Relaxed structures from a DFT study of one Cr atom on free-standing monolayer h-BN with a 21.8° tilt boundary of pentagons and heptagons, with N-N bonds

They can include metastable forms and reference structures, such as a clean host or a free molecule. Learned potentials proposed many of the starting structures, and made any amorphous part.

A slab (48 B, 1 Cr and 48 N atoms, net moment 4 μB), relaxed in r2SCAN+rVV10:
97
Lattice="13.253 0 0 0 19.338 0 0 0 14" pbc="T T F"
N 2.92 0.001 5.518
N 9.543 0.001 5.498
B 10.403 1.109 5.636
B 10.403 18.231 5.635
N 5.155 0.715 5.703
N 11.78 0.717 5.685
B 3.783 1.107 5.653
B 3.783 18.232 5.651
N 5.155 18.624 5.701
N 11.78 18.623 5.685
B 1.526 0.001 5.778
B 8.149 0.001 5.776
N 0.957 1.362 5.935
N 7.582 1.361 5.939
B 6.172 1.683 5.937
B 12.801 1.686 5.934
N 3.291 2.396 5.888
N 9.915 2.397 5.876
N 3.291 16.943 5.884
N 9.915 16.943 5.874
B 6.172 17.656 5.934
B 12.801 17.653 5.932
N 0.957 17.977 5.932
N 7.582 17.978 5.938
B 1.866 2.522 6.037
B 8.49 2.522 6.035
B 1.866 16.816 6.033
B 8.49 16.817 6.033
N 5.678 3.058 6.138
N 12.304 3.058 6.13
N 5.678 16.281 6.134
N 12.304 16.28 6.127
B 4.266 3.404 6.171
B 10.891 3.404 6.163
B 4.266 15.935 6.166
B 10.891 15.935 6.161
N 1.395 3.854 6.327
N 8.021 3.854 6.327
N 1.395 15.484 6.323
N 8.021 15.485 6.324
B 6.609 4.131 6.388
B 13.236 4.132 6.384
B 6.609 15.208 6.384
B 13.236 15.207 6.381
N 3.784 4.718 6.499
N 10.411 4.717 6.495
N 3.784 14.62 6.494
N 10.411 14.622 6.492
B 2.349 4.92 6.569
B 8.975 4.92 6.568
B 2.349 14.418 6.565
B 8.975 14.419 6.565
N 6.141 5.471 6.681
N 12.767 5.471 6.678
B 4.735 5.782 6.743
B 11.362 5.782 6.74
B 4.735 13.557 6.739
B 11.362 13.557 6.738
N 6.141 13.868 6.677
N 12.767 13.868 6.675
N 1.869 6.228 6.922
N 8.496 6.227 6.922
N 1.869 13.111 6.919
N 8.496 13.112 6.919
B 0.448 6.526 6.966
B 7.075 6.526 6.967
N 4.271 7.12 7.043
N 10.898 7.12 7.04
N 4.271 12.219 7.04
N 10.898 12.219 7.038
B 0.448 12.813 6.963
B 7.075 12.813 6.965
B 2.844 7.251 7.208
B 9.47 7.251 7.207
B 5.181 8.263 7.227
B 11.807 8.263 7.225
B 5.181 11.076 7.226
B 11.807 11.076 7.223
B 2.844 12.088 7.205
B 9.47 12.088 7.205
N 6.591 7.878 7.261
N 13.217 7.878 7.259
N 6.591 11.462 7.26
N 13.217 11.462 7.258
N 4.632 9.67 7.359
N 11.258 9.67 7.357
N 2.359 8.494 7.643
N 8.986 8.494 7.642
B 0.96 8.84 7.582
B 7.587 8.84 7.582
B 3.191 9.67 7.587
B 9.818 9.67 7.585
B 0.96 10.499 7.581
B 7.587 10.499 7.581
N 2.359 10.846 7.643
N 8.986 10.846 7.642
Cr 11.798 19.334 8.502

A slab (48 B, 1 Cr and 48 N atoms, net moment 4 μB), relaxed in r2SCAN+rVV10:
97
Lattice="13.253 0 0 0 19.338 0 0 0 14" pbc="T T F"
N 2.927 0.013 5.524
N 9.549 0.012 5.548
N 5.161 0.726 5.726
N 11.786 0.726 5.717
B 3.79 1.12 5.674
B 10.412 1.118 5.684
B 3.79 18.242 5.655
B 10.411 18.242 5.662
N 5.161 18.635 5.714
N 11.786 18.635 5.699
B 1.536 0.021 5.797
B 8.155 0.011 5.815
N 3.297 2.406 5.917
N 9.921 2.404 5.931
N 3.298 16.951 5.878
N 9.921 16.953 5.893
B 6.178 17.665 5.95
B 12.796 17.663 5.939
N 0.961 1.377 5.953
N 7.587 1.37 5.982
B 6.178 1.692 5.972
B 12.802 1.695 5.954
B 1.877 16.818 6.037
N 0.962 17.988 5.958
N 7.587 17.987 5.963
B 1.872 2.536 6.062
B 8.496 2.53 6.083
N 5.684 16.289 6.141
N 12.309 16.286 6.127
B 8.496 16.827 6.051
N 5.684 3.066 6.176
N 12.31 3.068 6.164
B 4.272 3.413 6.206
B 10.897 3.413 6.206
B 4.273 15.941 6.166
B 10.895 15.941 6.166
N 1.401 15.488 6.316
N 8.027 15.493 6.334
N 1.401 3.866 6.354
N 8.027 3.863 6.372
B 6.615 4.139 6.429
B 13.242 4.142 6.414
B 6.615 15.216 6.392
B 13.241 15.212 6.377
N 3.79 4.728 6.533
N 10.416 4.727 6.535
N 3.79 14.627 6.493
N 10.416 14.627 6.494
B 2.354 4.931 6.6
B 8.98 4.929 6.609
B 2.355 14.422 6.562
B 8.98 14.426 6.571
N 6.146 5.48 6.72
N 12.773 5.481 6.709
B 4.741 13.564 6.745
B 11.367 13.563 6.739
N 6.146 13.876 6.685
N 12.773 13.873 6.672
B 4.741 5.791 6.779
B 11.367 5.792 6.774
N 1.875 13.117 6.919
N 8.501 13.119 6.928
N 1.875 6.239 6.952
N 8.502 6.237 6.96
B 0.454 6.536 6.995
B 7.08 6.535 7.005
N 10.903 12.227 7.047
B 0.454 12.82 6.965
B 7.08 12.822 6.976
N 4.277 7.13 7.075
N 10.903 7.13 7.072
N 4.277 12.228 7.05
B 2.849 7.262 7.238
B 9.476 7.262 7.241
B 5.187 11.086 7.243
B 11.813 11.085 7.237
B 2.849 12.096 7.214
B 9.476 12.097 7.217
N 6.596 7.888 7.294
N 13.223 7.889 7.286
B 5.187 8.273 7.257
B 11.813 8.274 7.251
N 6.596 11.471 7.277
N 13.223 11.471 7.267
N 4.638 9.68 7.383
N 11.264 9.68 7.379
B 0.966 8.851 7.607
B 7.593 8.851 7.613
B 3.196 9.681 7.609
B 9.823 9.681 7.609
B 0.966 10.511 7.598
B 7.593 10.511 7.604
N 2.364 8.506 7.671
N 8.992 8.506 7.674
N 2.364 10.857 7.658
N 8.992 10.857 7.661
Cr 0.989 18.401 8.476

A slab (48 B, 1 Cr and 48 N atoms, net moment 2 μB), relaxed in r2SCAN+rVV10:
97
Lattice="13.253 0 0 0 19.338 0 0 0 14" pbc="T T F"
N 12.333 16.128 5.867
B 10.896 15.89 6.026
B 12.788 17.502 5.958
B 0.013 15.08 6.148
N 9.949 16.984 6.093
N 1.424 15.404 6.214
B 1.898 16.762 6.201
N 3.318 16.945 6.157
B 3.795 18.259 6.211
N 11.881 18.532 6.177
N 2.91 0.023 6.301
N 10.422 14.553 6.294
B 4.307 15.921 6.306
B 8.536 16.826 6.314
N 0.95 17.904 6.282
N 5.169 18.644 6.344
N 8.052 15.465 6.377
N 5.715 16.284 6.351
B 6.219 17.676 6.392
B 10.508 18.264 6.423
B 1.497 0 6.474
N 12.792 13.756 6.456
B 2.384 14.351 6.472
B 8.996 14.374 6.489
N 3.819 14.578 6.474
B 6.644 15.191 6.472
N 7.637 17.987 6.492
N 5.165 0.715 6.551
B 3.785 1.099 6.574
B 11.376 13.489 6.564
N 6.168 13.842 6.702
B 6.206 1.649 6.842
N 1.896 13.048 6.82
B 4.767 13.524 6.755
B 8.256 19.305 6.83
N 0.899 1.324 6.914
N 7.622 1.315 6.949
N 3.28 2.358 6.891
B 0.473 12.75 6.873
N 8.517 13.077 6.877
B 1.846 2.494 6.979
N 5.692 3.027 7.039
N 10.914 12.192 7.012
B 7.1 12.795 7.002
B 8.52 2.475 7.132
N 12.3 3.104 7.133
B 4.275 3.377 7.081
N 4.298 12.202 7.106
N 9.679 19.251 7.072
B 10.885 3.395 7.249
N 8.035 3.842 7.172
N 1.397 3.853 7.172
B 6.624 4.12 7.197
B 13.242 4.171 7.174
B 2.868 12.077 7.25
B 9.492 12.084 7.235
N 9.933 2.325 7.318
N 3.796 4.713 7.304
N 10.409 4.743 7.263
B 2.36 4.926 7.336
B 8.977 4.935 7.317
N 12.778 5.527 7.306
B 11.824 11.084 7.34
N 13.238 11.454 7.334
B 12.748 1.745 7.351
N 6.153 5.481 7.389
B 4.749 5.794 7.444
B 11.368 5.822 7.359
B 5.203 11.089 7.418
N 6.613 11.475 7.411
B 10.479 1.028 7.533
N 8.502 6.269 7.543
B 0.463 6.579 7.549
N 10.905 7.174 7.55
N 1.883 6.262 7.568
B 7.084 6.56 7.583
N 4.285 7.152 7.634
B 11.822 8.316 7.648
B 9.481 7.309 7.74
N 13.232 7.943 7.745
B 5.196 8.304 7.71
N 4.647 9.712 7.706
N 11.271 9.718 7.65
B 2.858 7.298 7.79
N 6.605 7.93 7.778
B 0.977 10.556 7.812
B 7.611 10.561 7.837
N 2.375 10.906 7.841
N 9.011 10.913 7.841
B 3.207 9.733 7.937
B 9.836 9.737 7.905
Cr 12.798 18.664 7.896
N 11.822 0.903 8.05
B 0.976 8.916 8.014
B 7.605 8.913 8.018
N 2.374 8.572 8.133
N 9.005 8.576 8.107

A slab (48 B, 1 Cr and 48 N atoms, net moment 2 μB), relaxed in r2SCAN+rVV10:
97
Lattice="13.253 0 0 0 19.338 0 0 0 14" pbc="T T F"
N 12.325 16.146 5.882
B 10.889 15.905 6.036
B 12.78 17.517 5.998
B 0.006 15.093 6.142
N 9.943 16.998 6.124
N 1.416 15.414 6.212
B 1.89 16.772 6.228
N 3.31 16.953 6.19
N 11.873 18.544 6.232
N 10.415 14.564 6.277
B 4.3 15.928 6.315
B 8.53 16.835 6.338
N 0.942 17.912 6.329
B 3.788 18.264 6.269
N 2.903 0.025 6.374
N 12.784 13.764 6.428
N 8.045 15.474 6.375
N 5.707 16.292 6.366
B 6.212 17.682 6.432
N 5.161 18.647 6.404
B 1.49 0.003 6.538
B 11.369 13.497 6.533
B 2.377 14.358 6.45
B 8.989 14.382 6.468
N 3.812 14.584 6.456
B 6.637 15.198 6.465
N 7.63 17.993 6.535
B 10.501 18.272 6.475
N 5.158 0.716 6.621
B 3.779 1.099 6.649
B 4.76 13.528 6.724
N 6.161 13.846 6.674
B 0.466 12.754 6.832
N 1.889 13.052 6.779
N 8.51 13.08 6.837
B 6.2 1.649 6.906
B 8.249 19.305 6.889
N 0.891 1.323 6.982
N 7.616 1.314 7.012
N 3.273 2.358 6.961
B 1.838 2.493 7.043
N 10.907 12.196 6.97
B 7.093 12.797 6.963
N 5.686 3.026 7.096
B 4.269 3.377 7.136
N 4.291 12.204 7.066
N 9.671 19.249 7.139
B 8.513 2.474 7.194
N 12.293 3.1 7.197
N 8.029 3.84 7.219
N 1.39 3.852 7.222
B 6.618 4.119 7.239
B 13.235 4.168 7.223
B 2.861 12.08 7.205
B 9.485 12.087 7.19
B 10.877 3.392 7.309
N 3.789 4.714 7.342
N 10.403 4.74 7.307
N 12.77 5.525 7.336
B 11.816 11.087 7.296
N 13.23 11.457 7.288
B 12.741 1.742 7.419
N 9.926 2.322 7.389
B 2.353 4.926 7.37
B 8.97 4.934 7.352
N 6.146 5.482 7.411
B 11.361 5.82 7.382
B 5.196 11.091 7.378
N 6.606 11.477 7.367
B 4.742 5.796 7.462
N 10.899 7.176 7.544
B 10.471 1.025 7.604
N 1.875 6.265 7.58
N 8.495 6.271 7.554
B 0.456 6.581 7.556
B 7.077 6.563 7.587
N 4.278 7.156 7.629
B 11.815 8.32 7.626
N 11.264 9.721 7.612
B 9.474 7.312 7.731
N 13.225 7.947 7.726
B 5.189 8.309 7.69
N 4.64 9.716 7.672
B 2.851 7.304 7.783
N 6.598 7.935 7.759
B 0.97 10.56 7.766
B 7.604 10.564 7.792
N 2.368 10.909 7.793
N 9.003 10.915 7.791
B 3.2 9.739 7.9
B 9.829 9.742 7.865
B 0.969 8.923 7.983
B 7.598 8.92 7.985
Cr 12.789 18.658 7.951
N 11.815 0.898 8.118
N 2.366 8.581 8.107
N 8.998 8.584 8.077

A slab (48 B, 1 Cr and 48 N atoms, net moment 2 μB), relaxed in r2SCAN+rVV10:
97
Lattice="13.253 0 0 0 19.338 0 0 0 14" pbc="T T F"
N 12.325 3.191 5.873
B 12.78 1.82 5.993
B 10.888 3.432 6.027
N 9.942 2.338 6.115
B 0.005 4.245 6.133
N 11.873 0.794 6.233
N 3.31 2.381 6.176
B 1.89 2.564 6.216
N 1.416 3.922 6.2
B 3.787 1.07 6.261
N 0.942 1.425 6.323
B 8.528 2.501 6.329
B 4.3 3.408 6.301
N 10.414 4.773 6.269
N 5.16 0.687 6.398
B 6.211 1.653 6.423
N 5.707 3.044 6.353
N 8.044 3.863 6.363
N 3.811 4.753 6.444
B 2.377 4.979 6.44
N 12.784 5.573 6.421
N 2.902 19.309 6.374
B 10.5 1.065 6.471
N 7.629 1.343 6.527
B 6.637 4.138 6.454
B 8.987 4.955 6.46
B 11.368 5.84 6.528
B 1.489 19.333 6.539
N 5.157 18.62 6.627
N 6.16 5.491 6.665
B 4.759 5.809 6.717
B 3.777 18.236 6.657
N 1.888 6.285 6.774
N 8.509 6.256 6.832
B 0.465 6.583 6.829
B 8.248 0.03 6.887
B 6.199 17.687 6.916
B 7.092 6.539 6.959
N 10.906 7.14 6.97
N 3.272 16.979 6.979
N 0.89 18.013 6.99
N 7.615 18.022 7.018
N 9.67 0.087 7.135
N 4.29 7.132 7.064
N 5.684 16.311 7.117
B 1.837 16.843 7.06
B 9.484 7.249 7.19
B 2.86 7.256 7.204
B 13.234 15.168 7.246
N 1.389 15.485 7.247
N 8.028 15.496 7.242
B 4.268 15.96 7.16
N 12.292 16.235 7.215
B 8.512 16.863 7.207
N 13.23 7.878 7.291
B 11.816 8.248 7.302
N 10.401 14.596 7.329
B 6.616 15.217 7.264
B 10.876 15.944 7.327
N 6.605 7.858 7.37
B 5.195 8.243 7.383
B 11.36 13.515 7.407
N 12.769 13.811 7.361
N 6.145 13.854 7.44
B 2.352 14.41 7.399
B 8.969 14.402 7.376
N 3.788 14.623 7.371
N 9.925 17.015 7.399
B 12.739 17.595 7.429
B 4.741 13.54 7.491
N 11.263 9.613 7.626
B 11.814 11.014 7.648
N 10.898 12.159 7.57
B 0.455 12.754 7.584
B 7.076 12.772 7.614
N 1.874 13.071 7.609
N 8.494 13.064 7.58
B 10.47 18.313 7.606
N 4.639 9.618 7.685
B 5.188 11.025 7.712
N 4.277 12.179 7.658
N 2.367 8.424 7.799
N 9.002 8.418 7.798
B 0.969 8.773 7.775
B 7.603 8.769 7.801
N 6.597 11.399 7.784
N 13.224 11.387 7.752
B 2.85 12.031 7.811
B 9.473 12.022 7.757
B 3.199 9.594 7.913
B 9.828 9.591 7.879
Cr 12.789 0.681 7.95
B 0.968 10.409 8.002
B 7.597 10.412 8.005
N 8.997 10.748 8.098
N 2.366 10.751 8.127
N 11.813 18.443 8.122

A slab (48 B and 48 N atoms), relaxed in r2SCAN+rVV10:
96
Lattice="13.253 0 0 0 19.338 0 0 0 14" pbc="T T F"
N 2.934 0.002 5.935
N 9.562 0.002 5.952
N 5.171 0.717 6.115
N 11.797 0.715 6.142
B 3.797 1.109 6.068
B 10.425 1.107 6.094
B 3.797 18.234 6.068
B 10.425 18.233 6.075
N 5.171 18.625 6.116
N 11.798 18.625 6.13
B 1.541 0.002 6.207
B 8.167 0.001 6.208
N 3.306 2.397 6.307
N 9.933 2.394 6.331
N 3.306 16.945 6.303
N 9.933 16.943 6.297
B 6.188 17.656 6.346
N 0.973 1.362 6.371
N 7.598 1.361 6.37
B 6.188 1.683 6.357
B 12.815 1.682 6.371
B 8.507 16.817 6.445
B 12.815 17.656 6.356
N 0.972 17.978 6.364
N 7.598 17.977 6.355
B 1.881 2.522 6.465
B 8.507 2.521 6.472
N 5.694 16.28 6.541
N 12.321 16.28 6.545
B 1.881 16.818 6.453
N 5.694 3.059 6.558
N 12.32 3.057 6.573
B 4.281 3.405 6.59
B 10.908 3.403 6.607
B 4.281 15.935 6.575
B 10.908 15.933 6.574
N 1.411 15.483 6.734
N 8.037 15.482 6.726
N 1.411 3.854 6.756
N 8.037 3.855 6.756
B -0.001 4.13 6.818
B 6.625 4.132 6.809
B -0.001 15.206 6.79
B 6.625 15.206 6.785
N 3.8 4.719 6.92
N 10.427 4.718 6.93
N 3.8 14.619 6.899
N 10.427 14.618 6.895
B 2.364 4.921 6.993
B 8.991 4.92 6.996
B 2.364 14.417 6.97
B 8.991 14.416 6.964
N 6.156 5.472 7.099
N 12.783 5.471 7.109
B 4.751 13.555 7.14
B 11.378 13.554 7.14
N 6.156 13.865 7.076
N 12.783 13.865 7.079
B 4.751 5.783 7.161
B 11.378 5.782 7.17
N 1.885 6.228 7.346
N 8.511 6.229 7.345
N 1.885 13.109 7.321
N 8.511 13.108 7.317
B 0.464 6.526 7.392
B 7.09 6.527 7.386
N 4.287 12.218 7.442
N 10.914 12.217 7.442
B 0.464 12.811 7.367
B 7.09 12.811 7.363
N 4.287 7.121 7.46
N 10.914 7.121 7.466
B 2.86 7.252 7.629
B 9.486 7.252 7.629
B 5.197 8.264 7.641
B 11.823 8.264 7.646
B 5.197 11.076 7.63
B 11.823 11.076 7.633
B 2.86 12.087 7.609
B 9.486 12.087 7.607
N 6.606 7.879 7.677
N 13.233 7.879 7.683
N 6.606 11.46 7.663
N 13.233 11.46 7.667
N 4.647 9.67 7.77
N 11.274 9.67 7.773
B 0.977 8.841 8.002
B 7.602 8.842 7.998
B 3.207 9.671 8.001
B 9.833 9.671 8
B 0.977 10.5 7.994
B 7.602 10.501 7.991
N 2.375 8.495 8.065
N 9.001 8.495 8.063
N 2.375 10.847 8.053
N 9.001 10.847 8.051
